Relaxed point defects in NdLa3O6 (Ia-3)

Each is one defect in a periodic cell, named by the atoms that it adds and removes. Nearby atoms may have rearranged, and its site needn't be the most stable one. Unless it was free, the lattice is the bulk crystal's, which may come from another functional.

One O vacancy (La24Nd8O47, charge +2), loosely relaxed in r2SCAN:
79
Lattice="0 0 -11.3219 0 11.3219 0 11.3219 0 0" pbc="T T T"
La 8.498 0.326 -11.319
La 5.656 2.824 -10.961
La 11.319 8.499 -10.993
O 1.225 3.971 -9.963
O 7.337 4.275 -10.049
O 1.703 7.047 -10.043
O 4.431 9.59 -9.968
O 9.634 9.95 -10.036
O 3.993 1.36 -9.858
O 10.073 1.697 -9.944
O 6.93 7.369 -9.948
O 7.045 1.248 -9.611
O 4.236 4.391 -9.618
O 9.946 6.928 -9.628
O 1.396 10.065 -9.632
Nd 2.657 2.929 -8.631
La 5.409 11.147 -8.619
Nd 8.511 2.825 -8.5
La 0.308 5.715 -8.479
La 5.981 5.677 -8.502
Nd 2.812 8.491 -8.494
Nd 8.516 8.47 -8.487
La 11.003 11.318 -8.492
O 9.932 4.403 -7.353
O 4.286 6.974 -7.355
O 7.067 10.032 -7.371
O 1.485 1.282 -7.336
O 6.841 3.871 -7.055
O 1.714 4.293 -6.957
O 1.272 7.381 -7.04
O 10.073 9.626 -7.035
O 4.018 10.069 -6.968
O 9.663 1.384 -6.928
O 7.352 7.011 -6.929
La 0.007 2.838 -5.982
La 5.68 8.498 -5.987
La 8.503 5.322 -5.67
La 2.839 6.016 -5.663
La 8.521 10.986 -5.66
La 2.728 0.231 -5.587
La 11.296 8.467 -5.318
La 5.754 2.899 -5.208
O 7.378 1.394 -4.386
O 3.986 4.284 -4.401
O 9.607 7.018 -4.408
O 1.687 9.936 -4.39
O 1.252 1.659 -4.264
O 10.052 3.959 -4.286
O 4.393 7.376 -4.281
O 6.943 9.636 -4.292
O 4.291 1.264 -4.134
O 7.015 4.353 -3.966
O 1.381 6.929 -3.964
O 9.95 10.046 -3.96
Nd 2.829 2.829 -2.84
Nd 8.513 2.821 -2.802
La 5.309 5.675 -2.818
La 10.985 5.662 -2.832
Nd 2.827 8.481 -2.815
Nd 8.497 8.487 -2.834
La 0.307 11.308 -2.794
La 6.005 11.314 -2.843
O 9.941 1.266 -1.692
O 1.391 4.379 -1.724
O 7.039 6.916 -1.715
O 4.279 10.074 -1.711
O 6.915 1.694 -1.371
O 4.383 3.948 -1.374
O 10.055 7.361 -1.38
O 1.284 9.638 -1.361
O 1.732 1.382 -1.251
O 9.625 4.28 -1.266
O 3.957 7.035 -1.282
O 7.36 9.948 -1.283
La 11.302 2.825 -0.369
La 5.683 8.474 -0.375
La 2.825 5.354 -0.039
La 8.489 5.993 -0.002
La 2.828 10.991 -0.001

One O vacancy (La24Nd8O47), relaxed in r2SCAN:
79
Lattice="0 0 -11.3219 0 11.3219 0 11.3219 0 0" pbc="T T T"
La 8.479 5.991 -11.313
La 5.652 2.826 -10.972
La 11.312 8.492 -10.986
O 1.683 7.039 -10.059
O 3.972 1.362 -10.018
O 1.256 3.97 -9.959
O 7.349 4.271 -10.031
O 4.341 9.568 -9.98
O 9.624 9.948 -10.048
O 10.061 1.702 -9.937
O 6.915 7.345 -9.941
O 4.256 4.414 -9.66
O 7.046 1.246 -9.636
O 9.933 6.926 -9.627
O 1.365 10.056 -9.626
Nd 2.767 2.863 -8.574
La 5.412 11.221 -8.594
Nd 8.47 2.815 -8.466
La 5.978 5.64 -8.473
La 0.318 5.67 -8.494
Nd 2.813 8.489 -8.491
Nd 8.486 8.481 -8.494
La 10.986 11.32 -8.49
O 1.434 1.264 -7.361
O 9.944 4.385 -7.363
O 4.273 6.935 -7.358
O 7.048 10.035 -7.365
O 6.959 3.99 -6.983
O 1.682 4.289 -6.957
O 1.252 7.352 -7.035
O 10.054 9.62 -7.037
O 3.958 9.958 -6.956
O 9.642 1.371 -6.919
O 7.354 7.04 -6.925
La 0.013 2.829 -6
La 5.654 8.496 -6
La 8.513 5.336 -5.663
La 2.835 5.981 -5.673
La 8.486 10.989 -5.663
La 2.812 0.286 -5.645
La 5.726 2.875 -5.263
La 11.317 8.486 -5.324
O 7.387 1.394 -4.365
O 3.983 4.288 -4.378
O 9.634 7.046 -4.39
O 1.715 9.943 -4.4
O 1.273 1.684 -4.285
O 10.078 3.964 -4.28
O 4.392 7.362 -4.288
O 6.93 9.623 -4.285
O 4.295 1.274 -4.01
O 1.384 6.926 -3.961
O 9.948 10.057 -3.959
O 7.061 4.408 -3.943
La 0.338 0.001 -2.83
La 6.004 0.008 -2.835
Nd 2.841 2.824 -2.837
Nd 8.509 2.836 -2.817
La 5.323 5.668 -2.826
La 10.99 5.667 -2.826
Nd 2.837 8.484 -2.831
Nd 8.493 8.494 -2.831
O 9.955 1.271 -1.703
O 1.38 4.385 -1.717
O 7.041 6.931 -1.697
O 4.286 10.06 -1.711
O 6.933 1.708 -1.373
O 4.393 3.959 -1.38
O 10.047 7.361 -1.373
O 1.266 9.619 -1.382
O 1.706 1.378 -1.266
O 9.627 4.286 -1.258
O 3.963 7.042 -1.278
O 7.371 9.951 -1.282
La 11.315 2.828 -0.349
La 5.671 8.493 -0.343
La 8.499 0.334 -0.004
La 2.824 5.341 -0.024
La 2.823 10.975 -0.002

One O vacancy (La24Nd8O47, charge +1, atomic moments summing to 0.3 μB), relaxed in r2SCAN:
79
Lattice="0 0 -11.3219 0 11.3219 0 11.3219 0 0" pbc="T T T"
La 8.501 0.334 -11.32
La 8.491 5.995 -11.32
La 5.661 2.828 -10.968
La 0 8.496 -10.988
O 1.703 7.043 -10.05
O 3.978 1.365 -9.964
O 1.256 3.965 -9.953
O 7.352 4.275 -10.04
O 4.41 9.603 -9.957
O 9.633 9.95 -10.044
O 10.07 1.701 -9.94
O 6.927 7.358 -9.944
O 7.044 1.248 -9.618
O 4.259 4.399 -9.63
O 9.946 6.928 -9.626
O 1.389 10.058 -9.627
Nd 2.727 2.891 -8.589
La 5.383 11.219 -8.574
Nd 8.498 2.822 -8.485
La 0.324 5.689 -8.485
La 5.994 5.661 -8.485
Nd 2.824 8.491 -8.491
Nd 8.504 8.48 -8.492
La 10.999 11.318 -8.491
O 9.945 4.394 -7.361
O 4.286 6.948 -7.357
O 7.053 10.043 -7.374
O 1.452 1.27 -7.349
O 6.916 3.938 -7.018
O 1.703 4.291 -6.951
O 1.27 7.37 -7.039
O 10.066 9.622 -7.037
O 3.986 10.002 -6.951
O 9.651 1.376 -6.925
O 7.361 7.03 -6.928
La 0.011 2.833 -5.995
La 5.671 8.496 -5.996
La 8.509 5.326 -5.669
La 2.841 6.003 -5.666
La 8.509 10.984 -5.662
La 2.78 0.274 -5.611
La 11.313 8.48 -5.321
La 5.734 2.88 -5.242
O 7.382 1.389 -4.382
O 3.986 4.284 -4.393
O 9.624 7.034 -4.397
O 1.709 9.946 -4.398
O 1.268 1.679 -4.277
O 10.066 3.961 -4.284
O 4.398 7.368 -4.285
O 6.939 9.63 -4.289
O 4.296 1.27 -4.041
O 7.036 4.376 -3.961
O 1.386 6.931 -3.964
O 9.953 10.052 -3.96
La 6.008 -0.001 -2.835
Nd 2.839 2.83 -2.834
Nd 8.511 2.827 -2.813
La 5.321 5.672 -2.824
La 10.991 5.665 -2.831
Nd 2.838 8.485 -2.826
Nd 8.499 8.49 -2.832
La 0.33 11.318 -2.813
O 9.952 1.27 -1.697
O 1.39 4.388 -1.713
O 7.044 6.924 -1.706
O 4.287 10.064 -1.706
O 6.928 1.701 -1.372
O 4.395 3.956 -1.376
O 10.057 7.362 -1.377
O 1.279 9.627 -1.375
O 1.72 1.38 -1.26
O 9.63 4.283 -1.264
O 3.966 7.039 -1.278
O 7.369 9.948 -1.275
La 11.317 2.828 -0.356
La 5.68 8.486 -0.356
La 2.835 5.344 -0.022
La 2.832 10.984 -0.002

One O vacancy (La24Nd8O47, charge +2), loosely relaxed in HSE06:
79
Lattice="0 0 -11.3219 0 11.3219 0 11.3219 0 0" pbc="T T T"
La 8.491 0.343 -11.317
La 8.49 6.001 -11.319
La 11.319 8.498 -10.981
La 5.653 2.821 -10.941
O 1.234 3.97 -9.96
O 7.338 4.269 -10.032
O 1.71 7.048 -10.027
O 4.416 9.582 -9.971
O 9.632 9.951 -10.027
O 10.056 1.704 -9.936
O 6.938 7.366 -9.942
O 3.985 1.367 -9.833
O 7.041 1.254 -9.606
O 4.231 4.384 -9.614
O 9.948 6.941 -9.618
O 1.4 10.053 -9.627
Nd 2.641 2.947 -8.648
La 5.401 11.125 -8.639
Nd 8.5 2.818 -8.493
La 0.319 5.715 -8.474
La 5.993 5.672 -8.489
Nd 2.807 8.486 -8.495
Nd 8.513 8.473 -8.49
La 10.992 11.32 -8.491
O 9.926 4.392 -7.356
O 4.281 6.994 -7.362
O 7.065 10.02 -7.378
O 1.502 1.299 -7.339
O 6.845 3.867 -7.048
O 1.72 4.288 -6.973
O 1.287 7.383 -7.042
O 10.061 9.622 -7.04
O 4.011 10.091 -6.979
O 9.659 1.385 -6.938
O 7.354 7.018 -6.935
La 0.006 2.834 -6.001
La 5.674 8.503 -6.002
La 8.505 5.315 -5.671
La 2.847 6.022 -5.665
La 8.52 10.974 -5.662
La 2.713 0.236 -5.576
La 11.3 8.473 -5.31
La 5.773 2.911 -5.183
O 7.386 1.393 -4.366
O 3.979 4.277 -4.388
O 9.611 7.021 -4.403
O 1.695 9.936 -4.38
O 1.263 1.674 -4.263
O 10.042 3.953 -4.288
O 4.382 7.378 -4.283
O 6.952 9.631 -4.292
O 4.29 1.27 -4.16
O 1.388 6.941 -3.965
O 9.95 10.033 -3.954
O 7.029 4.349 -3.949
Nd 2.826 2.832 -2.833
Nd 8.52 2.812 -2.799
La 5.294 5.675 -2.822
La 10.978 5.66 -2.836
Nd 2.833 8.481 -2.82
Nd 8.493 8.483 -2.838
La 0.324 11.313 -2.803
La 6.014 11.313 -2.844
O 9.945 1.274 -1.692
O 1.395 4.364 -1.727
O 7.037 6.924 -1.714
O 4.277 10.063 -1.715
O 6.923 1.701 -1.373
O 4.371 3.943 -1.376
O 10.044 7.363 -1.384
O 1.296 9.635 -1.368
O 1.734 1.384 -1.259
O 9.625 4.273 -1.28
O 3.952 7.036 -1.295
O 7.366 9.946 -1.299
La 11.303 2.824 -0.373
La 5.687 8.478 -0.386
La 2.83 5.34 -0.041
La 2.825 10.979 -0.006

One O vacancy (La24Nd8O47, charge +1, atomic moments summing to 0.2 μB), relaxed in HSE06:
79
Lattice="0 0 -11.3219 0 11.3219 0 11.3219 0 0" pbc="T T T"
La 8.494 6.006 -11.321
La 5.663 2.828 -10.955
La 11.32 8.494 -10.982
O 3.971 1.368 -9.951
O 1.269 3.965 -9.951
O 7.358 4.272 -10.029
O 1.703 7.046 -10.041
O 4.398 9.597 -9.959
O 9.629 9.943 -10.036
O 10.054 1.704 -9.937
O 6.945 7.362 -9.943
O 7.046 1.253 -9.622
O 4.251 4.392 -9.634
O 9.945 6.942 -9.624
O 1.388 10.043 -9.627
Nd 2.719 2.9 -8.6
La 5.376 11.206 -8.581
Nd 8.492 2.819 -8.481
La 0.33 5.696 -8.487
La 6.007 5.661 -8.485
Nd 2.822 8.487 -8.495
Nd 8.507 8.478 -8.491
La 10.982 11.314 -8.494
O 1.456 1.284 -7.353
O 9.942 4.383 -7.364
O 4.284 6.962 -7.359
O 7.056 10.024 -7.38
O 6.931 3.944 -7.014
O 1.703 4.291 -6.971
O 1.282 7.374 -7.042
O 10.053 9.618 -7.038
O 3.982 9.997 -6.964
O 9.649 1.378 -6.935
O 7.369 7.033 -6.939
La 0.01 2.835 -6.005
La 5.675 8.492 -6.005
La 8.515 5.32 -5.665
La 2.841 6.013 -5.664
La 8.505 10.972 -5.661
La 2.781 0.286 -5.609
La 11.315 8.483 -5.309
La 5.74 2.882 -5.222
O 7.388 1.393 -4.359
O 3.983 4.285 -4.373
O 9.626 7.04 -4.386
O 1.712 9.95 -4.386
O 1.279 1.678 -4.273
O 10.056 3.958 -4.281
O 4.385 7.371 -4.281
O 6.954 9.622 -4.284
O 4.291 1.279 -4.033
O 7.047 4.371 -3.95
O 1.387 6.945 -3.96
O 9.951 10.041 -3.955
Nd 2.834 2.832 -2.832
Nd 8.517 2.828 -2.809
La 5.313 5.675 -2.821
La 10.979 5.666 -2.831
Nd 2.837 8.486 -2.827
Nd 8.501 8.489 -2.832
La 0.337 11.316 -2.811
La 6.024 11.316 -2.833
O 9.952 1.283 -1.698
O 1.388 4.375 -1.716
O 7.048 6.937 -1.708
O 4.286 10.049 -1.709
O 6.944 1.705 -1.374
O 4.38 3.954 -1.378
O 10.046 7.364 -1.382
O 1.289 9.622 -1.381
O 1.718 1.383 -1.27
O 9.627 4.282 -1.278
O 3.96 7.044 -1.292
O 7.374 9.941 -1.285
La 11.312 2.832 -0.364
La 5.681 8.482 -0.368
La 8.503 0.343 -0.002
La 2.832 5.339 -0.032
La 2.827 10.968 -0.006

One O vacancy (La24Nd8O47), loosely relaxed in HSE06:
79
Lattice="0 0 -11.3219 0 11.3219 0 11.3219 0 0" pbc="T T T"
La 8.482 6.006 -11.312
La 5.653 2.825 -10.957
La 11.314 8.49 -10.976
O 3.963 1.368 -10.003
O 1.267 3.974 -9.96
O 7.356 4.267 -10.015
O 1.691 7.044 -10.049
O 4.338 9.571 -9.975
O 9.618 9.94 -10.038
O 10.047 1.702 -9.933
O 6.928 7.353 -9.937
O 4.253 4.407 -9.66
O 7.048 1.248 -9.636
O 9.932 6.94 -9.621
O 1.368 10.042 -9.623
Nd 2.76 2.874 -8.581
La 5.405 11.222 -8.588
Nd 8.467 2.811 -8.462
La 5.997 5.637 -8.467
La 0.332 5.675 -8.495
Nd 2.82 8.491 -8.495
Nd 8.488 8.477 -8.493
La 10.971 11.314 -8.49
O 1.439 1.276 -7.367
O 9.945 4.371 -7.37
O 4.274 6.946 -7.365
O 7.049 10.014 -7.38
O 6.98 3.989 -6.982
O 1.683 4.289 -6.972
O 1.268 7.362 -7.042
O 10.038 9.613 -7.04
O 3.952 9.951 -6.967
O 9.637 1.371 -6.932
O 7.363 7.043 -6.936
La 0.012 2.828 -6.015
La 5.656 8.494 -6.014
La 8.515 5.323 -5.664
La 2.838 5.995 -5.677
La 8.479 10.977 -5.667
La 2.809 0.296 -5.64
La 11.316 8.487 -5.314
La 5.728 2.874 -5.244
O 3.976 4.288 -4.364
O 9.63 7.051 -4.379
O 1.713 9.94 -4.388
O 7.393 1.395 -4.343
O 1.286 1.686 -4.285
O 10.067 3.958 -4.279
O 4.38 7.368 -4.287
O 6.941 9.617 -4.283
O 4.286 1.282 -3.995
O 1.384 6.937 -3.962
O 9.942 10.047 -3.956
O 7.071 4.405 -3.933
La 0.346 0 -2.83
La 6.015 0.005 -2.834
Nd 2.838 2.827 -2.836
Nd 8.509 2.836 -2.816
La 5.312 5.67 -2.828
La 10.975 5.666 -2.827
Nd 2.834 8.483 -2.836
Nd 8.492 8.494 -2.833
O 9.953 1.284 -1.703
O 1.381 4.375 -1.72
O 7.042 6.944 -1.699
O 4.282 10.043 -1.714
O 6.946 1.711 -1.374
O 4.381 3.955 -1.383
O 10.034 7.367 -1.377
O 1.278 9.616 -1.386
O 1.707 1.38 -1.279
O 9.622 4.284 -1.269
O 3.957 7.046 -1.294
O 7.372 9.944 -1.289
La 11.314 2.831 -0.357
La 5.668 8.49 -0.356
La 8.498 0.345 -0.005
La 2.825 5.333 -0.028
La 2.824 10.962 -0.003
